Relaxed point defects in Ga2SiS (I-42d)

Each is one defect in a periodic cell, named by the atoms that it adds and removes. Nearby atoms may have rearranged, and its site needn't be the most stable one. Unless it was free, the lattice is the bulk crystal's, which may come from another functional.

P in place of one S atom (Ga24PS11Si12, charge +1), relaxed in r2SCAN:
48
Lattice="2.7675 -8.3025 -5.6187 2.7675 8.3025 -5.6187 8.3025 -2.7675 5.6187" pbc="T T T"
Si 5.557 0.001 -11.194
Si 5.487 -2.762 -8.465
Si 5.801 2.506 -8.113
Ga 6.81 -1.248 -7.19
Ga 4.198 -4.122 -6.997
Ga 3.592 1.307 -6.989
P 5.734 0.77 -6.449
Si 8.115 -2.653 -5.731
S 5.578 -5.557 -5.605
S 11.103 -0.076 -5.565
Si 2.756 -2.974 -5.49
Ga 6.876 1.474 -4.354
Ga 9.5 -1.368 -4.31
Ga 4.061 4.181 -4.266
Ga 4.221 -6.995 -4.198
Ga 12.456 -4.173 -4.249
Ga 7.008 -4.138 -4.236
Ga 3.868 -1.629 -3.916
S 5.686 -8.368 -2.88
S 10.871 -2.851 -2.899
Si 8.182 0.041 -2.934
S 5.491 2.821 -2.884
Si 8.292 -5.563 -2.811
Si 2.771 0.07 -2.767
S 5.549 -2.808 -2.743
S 11.138 2.712 -2.725
Ga 9.475 1.411 -1.462
Ga 6.805 4.318 -1.462
Ga 9.725 -9.758 -1.383
Ga 6.947 -6.905 -1.393
Ga 6.966 -1.318 -1.419
Ga 4.226 1.344 -1.4
Ga 9.616 -4.359 -1.27
Ga 4.296 -4.193 -1.257
Ga 1.413 -1.335 -1.348
S 2.827 -2.768 0.017
S 8.354 -2.755 0.024
Si 5.611 0.011 -0.022
Si 10.874 0.15 -0.026
S 8.184 2.864 -0.047
Si 5.695 -5.529 0.09
Ga 4.345 -1.409 1.369
Ga 9.736 -1.344 1.426
Ga 6.882 1.403 1.408
Ga 6.994 -4.163 1.472
Ga 9.769 -7.188 1.654
Si 5.599 -2.795 2.825
S 8.307 0.019 2.839

P in place of one S atom (Ga64PS31Si32, charge -1), relaxed in r2SCAN:
128
Lattice="11.0701 11.0701 0 -11.0701 11.0701 0 0 11.0701 11.2375" pbc="T T T"
Si -5.533 5.538 0
Si 5.536 5.536 0
Si -5.536 11.069 0.002
Si 5.543 11.078 0.004
S -8.305 13.834 0.006
S 8.306 13.833 0.003
S -2.76 19.366 0.004
S 2.769 19.369 0.004
Si 0.002 22.144 0.021
Ga -1.309 4.156 1.405
Ga -4.21 6.924 1.404
Ga 1.328 6.92 1.4
Ga -6.862 9.698 1.413
Ga -1.313 9.691 1.394
Ga 4.22 9.685 1.402
Ga 6.87 12.445 1.417
Ga -9.753 12.464 1.438
Ga -4.216 12.459 1.403
Ga 1.318 12.453 1.397
Ga -6.855 15.221 1.405
Ga -1.324 15.223 1.398
Ga 4.214 15.219 1.404
Ga -4.212 17.99 1.404
Ga 1.311 17.991 1.411
Ga -1.311 20.749 1.432
S -2.769 5.536 2.807
S 2.766 5.529 2.806
Si -5.536 8.305 2.809
Si 0.002 8.306 2.806
S -2.766 11.067 2.805
S 2.767 11.065 2.805
Si -5.536 13.839 2.815
Si 0.001 13.843 2.806
Si 5.54 13.842 2.809
Si 11.037 13.841 2.833
S -2.767 16.601 2.804
S 2.769 16.597 2.808
Si -5.532 19.376 2.813
Si 0.032 19.381 2.835
S -2.769 22.135 2.809
S 2.771 22.13 2.809
Ga -1.381 6.981 4.214
Ga -4.153 9.628 4.214
Ga 1.387 9.625 4.213
Ga -6.932 12.519 4.213
Ga -1.384 12.519 4.212
Ga 4.157 12.515 4.213
Ga -9.682 15.143 4.22
Ga -4.15 15.165 4.21
Ga 1.383 15.164 4.216
Ga 6.919 15.166 4.221
Ga -6.919 18.049 4.21
Ga -1.387 18.071 4.217
Ga 4.151 18.052 4.222
Ga -4.138 20.692 4.214
Ga 1.344 20.755 4.276
Ga -1.343 23.53 4.272
Si -2.768 8.304 5.619
S -5.531 11.067 5.617
S 0.003 11.066 5.62
Si -2.767 13.842 5.62
Si 2.771 13.84 5.618
Si 8.31 13.845 5.594
S -5.533 16.602 5.615
S 0.004 16.603 5.622
S 5.537 16.603 5.623
Si -8.301 19.373 5.621
Si -2.767 19.382 5.641
Si 2.763 19.376 5.598
S -5.532 22.135 5.616
P -0.001 22.142 5.618
Si 2.77 24.904 5.642
S 0.002 27.673 5.621
Ga -1.446 9.687 7.025
Ga -4.089 12.452 7.023
Ga 1.45 12.456 7.025
Ga -6.977 15.224 7.016
Ga -1.443 15.227 7.023
Ga 4.095 15.221 7.028
Ga -9.625 17.986 7.024
Ga -4.089 17.992 7.015
Ga 1.453 18.003 7.024
Ga 6.981 17.989 7.028
Ga -6.976 20.759 7.023
Ga -1.385 20.798 6.963
Ga 4.074 20.755 7.02
Ga -4.067 23.53 7.017
Ga 1.389 23.482 6.962
Ga -1.445 26.28 7.023
Si -2.766 11.073 8.434
S -5.53 13.836 8.428
S 0.001 13.833 8.43
Si -8.299 16.607 8.431
Si -2.767 16.613 8.429
Si 2.769 16.609 8.426
Si 8.306 16.605 8.425
S -5.537 19.368 8.429
S 0.001 19.367 8.427
S 5.536 19.368 8.431
Si -8.3 22.143 8.433
Si -2.76 22.113 8.402
Si 2.768 22.177 8.405
S -5.533 24.902 8.429
S 0.007 24.907 8.426
S -0.001 30.441 8.431
Ga -1.379 12.389 9.842
Ga -4.146 15.284 9.832
Ga 1.388 15.288 9.835
Ga -6.92 17.933 9.834
Ga -1.372 17.941 9.822
Ga 4.153 17.929 9.833
Ga -9.688 20.826 9.843
Ga -4.148 20.834 9.826
Ga 1.396 20.828 9.802
Ga 6.92 20.815 9.838
Ga -6.917 23.469 9.839
Ga -1.388 23.457 9.802
Ga 4.155 23.453 9.829
Ga 1.377 26.347 9.824
Ga -4.15 26.353 9.832
Ga -1.384 28.995 9.834
Si -0.002 16.614 11.232
S -2.764 19.371 11.235
S 2.773 19.374 11.234
Si 0.004 22.144 11.217
S -2.765 24.898 11.232
S 2.771 24.902 11.235
Si 0.007 27.675 11.234

P in place of one S atom (Ga64PS31Si32, atomic moments summing to 0.6 μB), relaxed in r2SCAN:
128
Lattice="11.0701 11.0701 0 -11.0701 11.0701 0 0 11.0701 11.2375" pbc="T T T"
Si 5.535 5.535 0.002
S -2.762 8.297 0.003
S 2.777 8.3 0.002
Si -5.54 11.067 0.005
Si 5.533 11.064 0.003
S -8.3 13.834 0.007
S 8.313 13.828 0.009
Si 0 16.603 0
Si 5.534 16.601 0.004
S -2.75 19.367 0.009
S 2.774 19.365 0.003
Si 0.004 22.138 0.016
Ga -1.311 4.164 1.409
Ga -4.212 6.926 1.403
Ga 1.327 6.921 1.402
Ga -6.863 9.696 1.414
Ga -1.319 9.69 1.403
Ga 4.209 9.686 1.411
Ga -9.751 12.463 1.427
Ga -4.215 12.46 1.403
Ga 1.317 12.453 1.399
Ga 6.868 12.455 1.413
Ga -6.859 15.223 1.406
Ga -1.328 15.223 1.404
Ga 4.213 15.219 1.41
Ga -4.21 17.995 1.403
Ga 1.322 17.989 1.406
Ga -1.309 20.755 1.434
S 2.762 5.528 2.809
Si 0.002 8.302 2.81
S -2.772 11.065 2.806
S 2.758 11.062 2.808
Si -5.536 13.839 2.814
Si -0.001 13.839 2.809
Si 5.535 13.83 2.816
S -2.775 16.604 2.805
S 2.766 16.59 2.806
S 8.297 16.6 2.81
Si -5.531 19.374 2.817
Si 0.038 19.367 2.835
Si 5.534 19.373 2.813
S -2.772 22.131 2.808
S 2.765 22.126 2.81
Si -0.022 24.906 2.832
Ga -1.382 6.979 4.217
Ga -4.152 9.63 4.215
Ga 1.384 9.624 4.219
Ga -6.931 12.516 4.212
Ga -1.385 12.513 4.214
Ga 4.149 12.508 4.22
Ga -9.686 15.157 4.22
Ga -4.15 15.166 4.213
Ga 1.382 15.163 4.217
Ga 6.919 15.165 4.219
Ga -6.921 18.047 4.213
Ga 4.152 18.042 4.217
Ga -1.39 18.064 4.223
Ga -4.139 20.698 4.218
Ga 1.343 20.771 4.274
Ga -1.343 23.537 4.269
S -5.533 11.064 5.616
S 0.006 11.065 5.622
Si -2.769 13.837 5.619
Si 2.767 13.838 5.622
Si 8.309 13.833 5.6
S -5.527 16.603 5.618
S 0.006 16.597 5.627
S 5.542 16.597 5.623
Si -8.302 19.37 5.623
Si -2.772 19.381 5.645
Si 2.751 19.359 5.594
Si 8.301 19.373 5.621
S -5.53 22.133 5.619
P 0.017 22.136 5.632
Si 2.767 24.903 5.639
S 0.005 27.671 5.626
Ga -1.445 9.69 7.024
Ga -4.091 12.45 7.021
Ga 1.447 12.456 7.029
Ga -6.976 15.236 7.015
Ga -1.444 15.223 7.024
Ga 4.096 15.221 7.027
Ga -9.629 17.991 7.029
Ga -4.09 17.992 7.024
Ga 1.441 18 7.03
Ga 6.978 17.99 7.026
Ga -6.977 20.761 7.022
Ga -1.385 20.803 6.975
Ga 4.071 20.759 7.009
Ga -4.074 23.527 7.025
Ga 1.393 23.509 6.98
Ga -1.45 26.284 7.022
S -0.005 13.829 8.431
Si -2.767 16.604 8.432
Si 2.77 16.605 8.43
Si 8.303 16.606 8.429
S -5.544 19.365 8.429
S -0.011 19.359 8.43
S 5.523 19.366 8.423
S 11.064 19.371 8.43
Si -8.298 22.142 8.434
Si -2.765 22.107 8.411
Si 8.301 22.141 8.433
Si 2.765 22.16 8.411
S -5.538 24.901 8.43
S -0.005 24.908 8.43
S 5.529 24.9 8.423
Si 2.767 27.674 8.433
Ga -1.38 12.387 9.841
Ga -4.148 15.279 9.837
Ga 1.387 15.281 9.834
Ga -6.916 17.934 9.835
Ga -1.381 17.937 9.831
Ga 4.15 17.933 9.834
Ga -9.686 20.82 9.838
Ga -4.154 20.826 9.833
Ga 1.386 20.817 9.814
Ga 6.92 20.81 9.835
Ga -6.917 23.471 9.839
Ga -1.392 23.458 9.808
Ga 4.154 23.471 9.83
Ga -4.151 26.35 9.833
Ga 1.373 26.348 9.828
Ga -1.383 28.998 9.833
Si 0.002 16.609 11.234
Si -0.004 22.139 11.224
S -2.763 24.899 11.235
S 2.773 24.897 11.236

Mg in place of one Ga atom (Ga23MgS12Si12, charge -1), relaxed in r2SCAN:
48
Lattice="2.7675 -8.3025 -5.6187 2.7675 8.3025 -5.6187 8.3025 -2.7675 5.6187" pbc="T T T"
Si 5.508 -2.732 -8.455
Si 5.534 2.743 -8.449
S 8.403 -0.099 -8.31
Ga 4.141 -4.066 -7.057
Ga 6.904 -1.47 -7.002
Ga 4.141 1.491 -7.023
S 5.649 -5.432 -5.747
Si 2.763 -8.259 -5.606
Si 8.313 -2.757 -5.598
S 5.529 0.003 -5.613
S 11.084 -0.003 -5.598
S 5.511 5.566 -5.603
Ga 12.508 -4.11 -4.258
Mg 4.416 -6.906 -4.215
Ga 7.009 -4.136 -4.197
Ga 4.076 -1.38 -4.223
Ga 9.632 -1.363 -4.213
Ga 6.987 1.387 -4.226
Ga 4.071 4.184 -4.224
Si 8.289 -5.561 -2.795
S 5.516 -2.775 -2.819
S 11.044 -2.757 -2.804
Si 2.741 -0.015 -2.808
Si 8.282 -0.008 -2.806
S 11.031 2.749 -2.84
S 5.53 2.775 -2.839
Si 8.306 5.506 -2.819
Ga 9.681 -9.785 -1.409
Ga 6.936 -6.892 -1.359
Ga 4.075 -4.228 -1.411
Ga 9.682 -4.216 -1.409
Ga 1.308 -1.304 -1.395
Ga 6.889 -1.334 -1.405
Ga 4.156 1.335 -1.449
Ga 9.665 1.322 -1.408
Ga 6.904 4.213 -1.405
Si 5.518 -5.527 -0.027
Si 11.058 -5.544 0
S 8.291 -2.772 -0.002
Si 5.502 -0.002 -0.007
Si 11.046 0.013 0.008
S 8.276 2.758 -0.005
Ga 9.756 -6.928 1.445
Ga 6.844 -4.172 1.392
Ga 4.216 -1.419 1.416
Ga 9.735 -1.375 1.414
Ga 6.838 1.376 1.392
S 8.277 0.004 2.798

Mg in place of one Ga atom (Ga23MgS12Si12, charge +1), loosely relaxed in r2SCAN:
48
Lattice="2.7675 -8.3025 -5.6187 2.7675 8.3025 -5.6187 8.3025 -2.7675 5.6187" pbc="T T T"
Si 5.476 2.224 -8.87
Si 5.471 -2.701 -8.466
S 8.412 -0.225 -8.199
Ga 4.033 -3.993 -7.13
Ga 4.129 1.362 -7.068
Ga 6.823 -1.526 -6.925
S 5.625 -5.316 -5.871
Si 2.8 2.796 -5.668
Si 8.306 -2.767 -5.581
S 5.469 -0.036 -5.567
S 11.008 -0.013 -5.555
Si 8.294 2.706 -5.634
S 5.497 5.569 -5.576
Si 2.684 -7.818 -5.222
Mg 5.182 -7.205 -4.496
Ga 6.988 -4.147 -4.227
Ga 3.971 -1.402 -4.201
Ga 9.531 -1.354 -4.155
Ga 6.921 1.377 -4.228
Ga 4.046 4.232 -4.241
Ga 12.454 -4.009 -4.147
S 5.461 -2.818 -2.885
S 5.562 2.875 -2.87
Si 8.221 -5.595 -2.802
Si 8.224 0.047 -2.761
Si 2.721 0.079 -2.8
S 10.916 -2.781 -2.747
Ga 4.359 -4.713 -1.888
Ga 4.188 1.473 -1.553
Ga 9.696 -9.642 -1.376
Ga 6.932 -6.962 -1.351
Ga 9.529 -4.217 -1.372
Ga 6.789 -1.304 -1.394
Ga 9.682 1.366 -1.403
Ga 6.941 4.265 -1.386
Ga 1.479 -1.102 -1.135
Si 10.972 -5.53 -0.012
S 8.223 -2.723 -0.006
Si 5.414 0.091 -0.016
S 8.328 2.837 0.015
Ga 9.762 -6.995 1.4
Ga 6.886 -4.185 1.407
Ga 4.255 -1.476 1.421
Ga 9.728 -1.345 1.35
Ga 6.835 1.439 1.361
S 8.26 0.052 2.742
Si 5.644 -2.788 2.845
S 8.358 -5.487 2.913

Mg in place of one Ga atom (Ga23MgS12Si12, atomic moments summing to 0.4 μB), relaxed in r2SCAN:
48
Lattice="2.7675 -8.3025 -5.6187 2.7675 8.3025 -5.6187 8.3025 -2.7675 5.6187" pbc="T T T"
Si 5.511 -2.739 -8.454
Si 5.424 2.721 -8.429
S 8.4 -0.119 -8.305
Ga 4.137 -4.072 -7.064
Ga 6.9 -1.488 -6.99
Ga 4.11 1.388 -6.998
S 5.642 -5.431 -5.744
Si 8.319 -2.766 -5.597
Si 13.761 -2.677 -5.577
S 5.522 -0.019 -5.602
S 11.065 0.003 -5.597
S 5.516 5.537 -5.634
Mg 4.473 -6.917 -4.207
Ga 7.014 -4.14 -4.198
Ga 12.484 -4.118 -4.222
Ga 4.061 -1.394 -4.211
Ga 9.615 -1.36 -4.207
Ga 6.977 1.39 -4.223
Ga 4.076 4.178 -4.228
Si 8.285 -5.572 -2.803
S 5.514 -2.781 -2.825
S 11.016 -2.78 -2.789
Si 2.759 0.013 -2.807
Si 8.284 0.007 -2.803
S 5.541 2.798 -2.847
Ga 4.181 1.361 -1.461
Ga 9.663 -9.726 -1.432
Ga 6.938 -6.902 -1.371
Ga 4.131 -4.258 -1.447
Ga 9.649 -4.232 -1.395
Ga 6.893 -1.331 -1.408
Ga 9.679 1.334 -1.413
Ga 6.918 4.222 -1.408
Ga 1.365 -1.246 -1.347
Si 5.533 -5.544 -0.022
Si 11.059 -5.544 -0.009
S 8.292 -2.767 -0.006
Si 5.509 0.008 -0.02
Si 11.059 0.013 -0.001
S 8.295 2.769 -0.008
Ga 9.729 -6.907 1.408
Ga 6.863 -4.166 1.388
Ga 4.228 -1.423 1.391
Ga 9.735 -1.38 1.4
Ga 6.846 1.383 1.383
S 8.298 -5.512 2.826
Si 5.555 -2.794 2.792
S 8.286 0.011 2.787

B in place of one Si atom (BGa24S12Si11, charge -1), relaxed in r2SCAN:
48
Lattice="2.7675 -8.3025 -5.6187 2.7675 8.3025 -5.6187 8.3025 -2.7675 5.6187" pbc="T T T"
Si 5.532 -2.734 -8.477
S 8.256 0.004 -8.463
Ga 4.141 -4.071 -7.067
Ga 6.925 -1.457 -7.037
Ga 4.137 1.445 -7.039
S 5.495 -5.547 -5.657
Si 8.298 -2.783 -5.619
S 5.516 -0.014 -5.604
S 11.087 -0.042 -5.613
Si 2.774 2.782 -5.625
Ga 3.867 -7.042 -4.392
Ga 12.735 -4.011 -4.382
Ga 6.954 -4.187 -4.235
Ga 4.051 -1.393 -4.19
Ga 9.636 -1.395 -4.215
Ga 6.982 1.37 -4.221
Ga 4.114 4.169 -4.224
Si 2.759 -5.564 -2.856
Si 8.302 -5.55 -2.817
S 5.531 -2.773 -2.814
S 11.098 -2.768 -2.846
Si 2.734 -0.012 -2.762
Si 8.311 -0.008 -2.812
S 5.546 2.766 -2.818
Ga 6.914 -6.895 -1.416
Ga 4.134 -4.225 -1.427
Ga 9.695 -4.2 -1.431
Ga 6.918 -1.317 -1.398
Ga 4.146 1.336 -1.411
Ga 9.69 1.341 -1.415
Ga 6.939 4.2 -1.399
Ga 9.83 -9.96 -1.237
Ga 1.26 -1.112 -1.223
Si 5.536 -5.538 -0.013
Si 11.054 -5.538 -0.01
S 8.312 -2.759 -0.001
S 2.78 -2.738 0.013
B 0.004 0.002 -0.003
Si 5.539 0.02 0.004
S 8.35 2.789 -0.001
Ga 9.71 -6.903 1.423
Ga 6.849 -4.154 1.414
Ga 9.767 -1.363 1.428
Ga 6.898 1.388 1.407
Ga 4.233 -1.366 1.45
S 8.293 -5.486 2.844
S 8.303 -0.031 2.837
Si 5.575 -2.757 2.853

B in place of one Si atom (BGa24S12Si11, charge +1), loosely relaxed in r2SCAN:
48
Lattice="2.7675 -8.3025 -5.6187 2.7675 8.3025 -5.6187 8.3025 -2.7675 5.6187" pbc="T T T"
B 5.241 0.838 -10.487
Si 5.28 2.285 -8.833
Si 5.536 -2.665 -8.482
Ga 4.134 -4.025 -7.096
Ga 6.911 -1.451 -7.003
Ga 4.06 1.39 -6.994
S 5.612 -5.494 -5.69
Si 8.251 2.73 -5.665
S 5.602 5.416 -5.651
Si 8.328 -2.735 -5.619
S 5.503 -0.017 -5.594
S 10.934 0.042 -5.633
Si 2.761 2.777 -5.577
Ga 4.462 -7.311 -4.687
Ga 7.018 -4.117 -4.219
Ga 4.063 -1.414 -4.221
Ga 9.571 -1.345 -4.166
Ga 6.944 1.372 -4.214
Ga 4.077 4.192 -4.211
Ga 12.71 -3.725 -4.096
S 5.574 -8.341 -2.855
Si 8.298 -5.538 -2.823
S 5.49 -2.825 -2.847
Si 8.266 0.032 -2.77
Si 2.792 0.086 -2.809
S 11.083 2.734 -2.764
S 5.563 2.826 -2.812
S 10.94 -2.763 -2.716
Ga 4.165 -4.637 -1.812
Ga 1.739 -1.639 -1.618
Ga 6.907 -6.853 -1.446
Ga 9.633 -4.243 -1.368
Ga 6.895 -1.359 -1.406
Ga 4.251 1.377 -1.422
Ga 6.984 4.23 -1.353
Ga 9.643 1.337 -1.317
Ga 9.815 -9.722 -1.061
Si 11.044 -5.563 0.01
S 8.29 -2.764 0.017
Si 5.599 0.041 -0.001
S 8.421 2.895 0.061
Ga 9.676 -6.98 1.347
Ga 6.811 -4.116 1.373
Ga 9.687 -1.352 1.429
Ga 6.939 1.456 1.405
Ga 4.414 -1.37 1.503
S 8.296 0.01 2.866
Si 5.724 -2.752 2.98

Ca in place of one Ga atom (CaGa23S12Si12, charge -1), loosely relaxed in r2SCAN:
48
Lattice="2.7675 -8.3025 -5.6187 2.7675 8.3025 -5.6187 8.3025 -2.7675 5.6187" pbc="T T T"
Si 5.465 -2.665 -8.516
S 8.551 -0.418 -8.001
Ga 4.023 -3.963 -7.191
Ga 4.151 1.511 -7.07
Ga 6.806 -1.579 -6.882
S 5.729 -5.143 -6.021
S 5.492 0.007 -5.593
Si 2.839 -8.101 -5.512
Si 8.306 -2.793 -5.521
S 11.123 -0.043 -5.528
Ga 12.514 -4 -4.295
Ca 5.151 -6.958 -4.212
Ga 4.015 -1.367 -4.248
Ga 9.609 -1.357 -4.176
Ga 6.975 1.391 -4.234
Ga 4.043 4.217 -4.245
Ga 6.977 -4.123 -4.144
Si 2.87 -5.717 -2.937
S 5.537 2.814 -2.881
Si 8.197 -5.639 -2.768
S 5.452 -2.77 -2.828
S 10.994 -2.767 -2.789
Si 2.696 -0.006 -2.812
Si 8.243 0.008 -2.783
S 11.063 2.718 -2.833
Si 8.365 5.463 -2.805
Ga 4.114 1.435 -1.544
Ga 9.725 -9.794 -1.407
Ga 4.033 -4.304 -1.438
Ga 9.567 -4.205 -1.4
Ga 6.788 -1.296 -1.42
Ga 9.656 1.33 -1.407
Ga 6.897 4.231 -1.388
Ga 1.259 -1.253 -1.341
Ga 6.952 -7.01 -1.246
Si 5.521 -5.548 -0.037
Si 10.982 -5.534 -0.021
S 2.746 -2.74 0.007
S 8.215 -2.743 -0.014
Si 11.049 0.015 -0.014
Si 5.389 0.065 -0.016
S 8.272 2.783 -0.002
Ga 6.865 -4.236 1.41
Ga 4.254 -1.498 1.428
Ga 9.714 -1.375 1.376
Ga 6.802 1.409 1.358
Ga 9.822 -6.986 1.481
S 8.231 0.026 2.728

Ca in place of one Ga atom (CaGa23S12Si12, charge +1), relaxed in r2SCAN:
48
Lattice="2.7675 -8.3025 -5.6187 2.7675 8.3025 -5.6187 8.3025 -2.7675 5.6187" pbc="T T T"
Si 5.48 -2.714 -8.486
S 8.34 -0.107 -8.244
Si 4.704 3.083 -7.686
Ga 4.138 -4.139 -7.154
Ga 4.301 0.873 -7.222
Ga 6.937 -1.584 -7.004
S 5.664 -5.446 -5.862
Si 3.018 2.963 -5.91
Si 8.349 -2.831 -5.589
S 5.548 -0.154 -5.566
S 11.052 -0.035 -5.555
Si 2.864 -8.025 -5.43
Ga 12.573 -4.111 -4.389
Ga 7.05 -4.263 -4.27
Ga 4.041 -1.562 -4.189
Ga 9.602 -1.39 -4.21
Ga 7.005 1.392 -4.222
Ga 4.113 4.253 -4.218
Ca 4.3 -6.237 -3.653
Si 2.831 -0.006 -2.886
S 5.571 2.809 -2.89
Si 8.297 -5.71 -2.843
S 5.449 -2.952 -2.821
S 10.978 -2.966 -2.821
Si 8.263 -0.042 -2.806
Ga 4.218 1.35 -1.508
Ga 9.644 1.41 -1.49
Ga 9.774 -9.83 -1.43
Ga 6.943 -6.968 -1.356
Ga 9.61 -4.398 -1.37
Ga 6.852 -1.388 -1.434
Ga 1.308 -1.055 -1.356
Ga 6.952 4.226 -1.447
Ga 3.984 -4.145 -1.165
S 8.348 -2.775 -0.094
S 8.309 2.771 -0.058
Si 11.043 -5.736 0.022
Si 5.537 -5.534 -0.045
Si 5.525 0.008 -0.049
S 2.747 -2.579 0.067
Ga 9.981 -1.434 1.149
Ga 6.824 -4.043 1.334
Ga 6.943 1.309 1.336
Ga 9.554 -6.917 1.498
Ga 4.211 -1.267 1.457
S 8.453 -0.069 2.588
S 8.208 -5.365 2.773
Si 5.53 -2.707 2.769

Ca in place of one Ga atom (CaGa23S12Si12, atomic moments summing to 0.5 μB), loosely relaxed in r2SCAN:
48
Lattice="2.7675 -8.3025 -5.6187 2.7675 8.3025 -5.6187 8.3025 -2.7675 5.6187" pbc="T T T"
Si 5.52 2.524 -8.592
Si 5.462 -2.668 -8.517
S 8.535 -0.437 -8.024
Ga 4.015 -3.963 -7.197
Ga 4.114 1.423 -7.037
Ga 6.804 -1.59 -6.883
S 5.723 -5.141 -6.033
S 5.486 -0.011 -5.587
S 5.509 5.52 -5.645
Si 8.314 -2.795 -5.53
S 11.103 -0.032 -5.532
Si 2.776 -8.03 -5.441
Ca 5.221 -6.947 -4.214
Ga 6.982 -4.123 -4.161
Ga 12.481 -3.998 -4.247
Ga 4.003 -1.376 -4.235
Ga 9.588 -1.356 -4.165
Ga 6.964 1.39 -4.239
Ga 4.043 4.214 -4.243
S 5.555 2.829 -2.893
Si 8.185 -5.651 -2.782
S 5.452 -2.78 -2.832
S 10.958 -2.785 -2.768
Si 2.714 0.02 -2.802
Si 8.24 0.025 -2.779
Ga 4.144 1.461 -1.555
Ga 4.104 -4.376 -1.533
Ga 9.711 -9.744 -1.41
Ga 9.531 -4.218 -1.389
Ga 6.794 -1.29 -1.409
Ga 9.674 1.351 -1.42
Ga 6.918 4.238 -1.387
Ga 6.939 -7.03 -1.27
Ga 1.356 -1.178 -1.24
Si 5.532 -5.562 -0.039
Si 10.981 -5.529 -0.029
S 8.212 -2.741 -0.011
Si 11.056 0.022 -0.021
Si 5.387 0.073 -0.014
S 8.295 2.801 0.002
Ga 9.782 -6.96 1.445
Ga 6.891 -4.245 1.413
Ga 4.26 -1.524 1.4
Ga 9.719 -1.372 1.37
Ga 6.812 1.41 1.357
S 8.233 0.021 2.728
S 8.337 -5.535 2.845
Si 5.621 -2.841 2.808

Cu in place of one Ga atom (CuGa23S12Si12, charge -2), loosely relaxed in r2SCAN:
48
Lattice="2.7675 -8.3025 -5.6187 2.7675 8.3025 -5.6187 8.3025 -2.7675 5.6187" pbc="T T T"
Si 5.516 -2.745 -8.431
Ga 6.942 -1.423 -7.056
Ga 4.175 1.506 -7.07
Ga 4.181 -4.094 -6.997
S 5.549 -5.529 -5.625
Si 8.3 -2.756 -5.632
S 5.53 -0.001 -5.61
S 11.055 -0.011 -5.626
S 5.525 5.569 -5.588
Si 2.859 -8.122 -5.46
Ga 6.974 -4.167 -4.256
Ga 12.557 -4.086 -4.251
Cu 4.318 -6.894 -4.214
Ga 4.069 -1.382 -4.206
Ga 9.621 -1.378 -4.227
Ga 6.985 1.388 -4.23
Ga 4.077 4.192 -4.225
Si 2.849 -5.691 -2.965
S 5.535 -8.301 -2.82
Si 8.28 -5.55 -2.817
S 5.519 -2.789 -2.829
S 11.033 -2.765 -2.803
Si 2.743 -0.013 -2.775
Si 8.283 -0.013 -2.81
S 5.527 2.777 -2.828
S 11.038 2.752 -2.828
Ga 4.041 -4.283 -1.467
Ga 9.72 -9.813 -1.358
Ga 6.883 -6.909 -1.432
Ga 9.678 -4.232 -1.411
Ga 6.886 -1.34 -1.41
Ga 9.673 1.323 -1.415
Ga 4.113 1.36 -1.385
Ga 6.918 4.217 -1.415
Ga 1.294 -1.25 -1.308
Si 5.511 -5.535 -0.05
Si 11.055 -5.551 0.012
S 8.297 -2.775 0.002
Si 5.51 -0.001 -0.002
Si 11.073 0.014 -0.013
S 8.302 2.774 -0.006
Ga 6.829 -4.18 1.388
Ga 9.768 -1.373 1.416
Ga 6.855 1.38 1.395
Ga 9.761 -6.967 1.451
Ga 4.2 -1.371 1.455
Si 5.555 -2.776 2.813
S 8.305 0.008 2.803

Cu in place of one Ga atom (CuGa23S12Si12), loosely relaxed in r2SCAN:
48
Lattice="2.7675 -8.3025 -5.6187 2.7675 8.3025 -5.6187 8.3025 -2.7675 5.6187" pbc="T T T"
Si 5.462 0.323 -10.94
Si 5.452 2.401 -8.688
Si 5.508 -2.756 -8.421
S 8.309 -0.05 -8.406
Ga 4.162 -4.113 -7.007
Ga 6.91 -1.454 -7.018
Ga 4.111 1.364 -7.027
S 5.558 -5.545 -5.65
Si 8.288 -2.769 -5.612
S 5.498 -0.042 -5.583
S 10.986 0.007 -5.609
Si 8.28 2.724 -5.631
Si 2.781 2.776 -5.63
S 5.521 5.505 -5.646
Cu 4.432 -6.941 -4.225
Ga 6.984 -4.188 -4.241
Ga 4.036 -1.421 -4.175
Ga 9.565 -1.377 -4.189
Ga 6.941 1.365 -4.21
Ga 4.075 4.187 -4.226
Ga 12.474 -4.082 -4.135
Si 8.27 -5.574 -2.807
S 5.515 -2.818 -2.836
Si 2.769 0.034 -2.773
Si 8.269 0.012 -2.779
S 5.542 2.811 -2.828
S 10.951 -2.803 -2.743
S 11.104 2.814 -2.715
Ga 4.17 -4.434 -1.612
Ga 9.664 -9.693 -1.365
Ga 6.877 -6.91 -1.428
Ga 9.619 -4.27 -1.361
Ga 6.893 -1.354 -1.385
Ga 9.693 1.344 -1.4
Ga 4.189 1.374 -1.421
Ga 6.924 4.228 -1.391
Ga 1.432 -1.125 -1.18
Si 11.05 -5.574 0.018
S 8.289 -2.784 0.021
Si 5.525 0.004 -0.005
S 8.329 2.801 0.015
Ga 9.723 -6.977 1.402
Ga 6.852 -4.183 1.414
Ga 4.222 -1.405 1.416
Ga 9.756 -1.377 1.407
Ga 6.863 1.39 1.401
Si 5.576 -2.781 2.833
S 8.303 0.012 2.806
